Relaxed structures: P-62m CaP(10-10) on F-43m GaAs(110)

1 cell of CaP(10-10) on 2 of GaAs(110), with [0001] along [001]; the film is strained by +4.8% and −1.0% in the plane and −1.3% along its normal. The learned potential PET-MAD placed the film on the substrate, for up to three pairs of terminations. DFT then relaxed up to 6 Å on each side of the interface, with the rest of the substrate held and the rest of the film rigid, and the same atoms of each slab alone.

The interface (24 As, 24 Ca, 24 Ga and 24 P atoms), relaxed in r2SCAN+rVV10:
96
Lattice="0 5.6497 0 -7.9899 0 0 0 0 61.44" pbc="T T F"
As -4.003 1.229 6.704
As -0.008 1.229 6.704
Ga -6 2.421 7.373
Ga -2.005 2.421 7.373
Ga -3.996 0.015 8.857
Ga -0.001 0.015 8.857
As -5.995 4.246 8.957
As -2 4.246 8.957
As -3.996 1.387 10.923
As -0.001 1.387 10.923
Ga -5.992 2.811 10.954
Ga -1.998 2.811 10.954
Ga -3.995 0 12.936
Ga 0 0 12.936
As -5.992 4.237 12.936
As -1.998 4.237 12.936
As -3.995 1.412 14.934
As 0 1.412 14.934
Ga -5.992 2.825 14.934
Ga -1.998 2.825 14.934
Ga -3.995 0 16.931
Ga 0 0 16.931
As -5.992 4.237 16.931
As -1.998 4.237 16.931
As -3.995 1.412 18.929
As 0 1.412 18.929
Ga -5.992 2.825 18.929
Ga -1.998 2.825 18.929
Ga -3.995 0 20.926
Ga 0 0 20.926
As -5.992 4.237 20.926
As -1.998 4.237 20.926
As -3.995 1.412 22.924
As 0 1.412 22.924
Ga -5.992 2.825 22.924
Ga -1.998 2.825 22.924
Ga -7.972 0.027 24.942
As -6.019 4.227 24.922
As -1.975 4.25 24.931
Ga -4.016 5.605 24.877
As -4.024 1.445 26.784
Ga -1.976 2.726 26.851
As -7.934 1.401 26.983
Ga -5.979 2.943 27.004
As -2.027 4.08 28.876
Ga -0.07 5.502 28.918
Ga -4.086 0.545 29.007
As -5.919 4.26 29.088
Ca -6.312 1.863 30.94
P -1.175 3.03 30.933
P -1.012 0.853 31.016
Ca -3.714 4.521 31.155
Ca -2.785 1.753 33.128
Ca -7.972 4.662 33.093
P -5.233 0.069 33.201
P -5.258 3.446 33.231
Ca -6.524 1.77 35.174
P -1.241 0.624 35.29
P -1.236 2.931 35.263
Ca -3.797 4.595 35.48
Ca -7.808 4.597 37.331
P -5.22 0.624 37.475
P -5.238 2.926 37.477
Ca -2.515 1.778 37.622
P -1.271 0.071 39.647
Ca -6.769 1.759 39.647
P -1.224 3.463 39.647
Ca -4.058 4.596 39.648
Ca -2.515 1.777 41.673
P -5.22 0.625 41.819
P -5.238 2.927 41.816
Ca -7.809 4.598 41.963
Ca -3.813 4.597 43.85
P -1.225 0.624 43.994
P -1.243 2.926 43.996
Ca -6.51 1.778 44.141
P -5.266 0.071 46.166
Ca -2.774 1.759 46.166
P -5.219 3.463 46.166
Ca -0.063 4.596 46.166
Ca -6.509 1.777 48.193
P -1.225 0.625 48.338
P -1.243 2.927 48.335
Ca -3.814 4.598 48.482
Ca -7.808 4.597 50.369
P -5.22 0.624 50.513
P -5.238 2.926 50.515
Ca -2.533 1.774 50.644
Ca -6.812 1.772 52.603
Ca -4.097 4.598 52.68
P -1.271 0.084 52.773
P -1.277 3.465 52.767
Ca -2.749 1.775 54.583
P -5.277 0.662 54.742
P -5.279 2.871 54.752
Ca -7.428 4.593 54.782

The strained slab of P-62m CaP(10-10) alone (24 Ca and 24 P atoms), relaxed in r2SCAN+rVV10:
48
Lattice="0 5.6497 0 -7.9899 0 0 0 0 38.4" pbc="T T F"
P -1.263 0.655 7.337
P -1.264 2.905 7.332
Ca -3.411 4.606 7.309
Ca -6.768 1.781 7.533
P -5.238 0.085 9.323
P -5.239 3.477 9.323
Ca -0.117 4.606 9.412
Ca -2.746 1.781 9.48
Ca -6.5 1.78 11.434
P -1.217 0.629 11.632
P -1.22 2.937 11.63
Ca -3.801 4.606 11.713
Ca -7.797 4.604 13.615
P -5.209 0.631 13.759
P -5.227 2.933 13.761
Ca -2.504 1.785 13.906
P -1.26 0.078 15.931
Ca -6.758 1.766 15.931
P -1.213 3.47 15.931
Ca -4.047 4.604 15.932
Ca -2.504 1.784 17.958
P -5.209 0.632 18.104
P -5.227 2.935 18.1
Ca -7.798 4.605 18.247
Ca -3.803 4.604 20.134
P -1.214 0.631 20.278
P -1.232 2.933 20.28
Ca -6.499 1.785 20.425
P -5.208 3.47 22.45
P -5.255 0.078 22.451
Ca -2.763 1.766 22.45
Ca -0.052 4.604 22.451
Ca -6.498 1.784 24.477
P -1.214 0.632 24.623
P -1.232 2.935 24.619
Ca -3.803 4.605 24.766
Ca -7.797 4.604 26.653
P -5.209 0.631 26.797
P -5.227 2.933 26.799
Ca -2.522 1.782 26.928
Ca -6.801 1.779 28.887
Ca -4.086 4.606 28.965
P -1.26 0.091 29.057
P -1.266 3.472 29.051
Ca -2.738 1.782 30.867
P -5.266 0.67 31.026
P -5.268 2.879 31.036
Ca -7.417 4.6 31.067
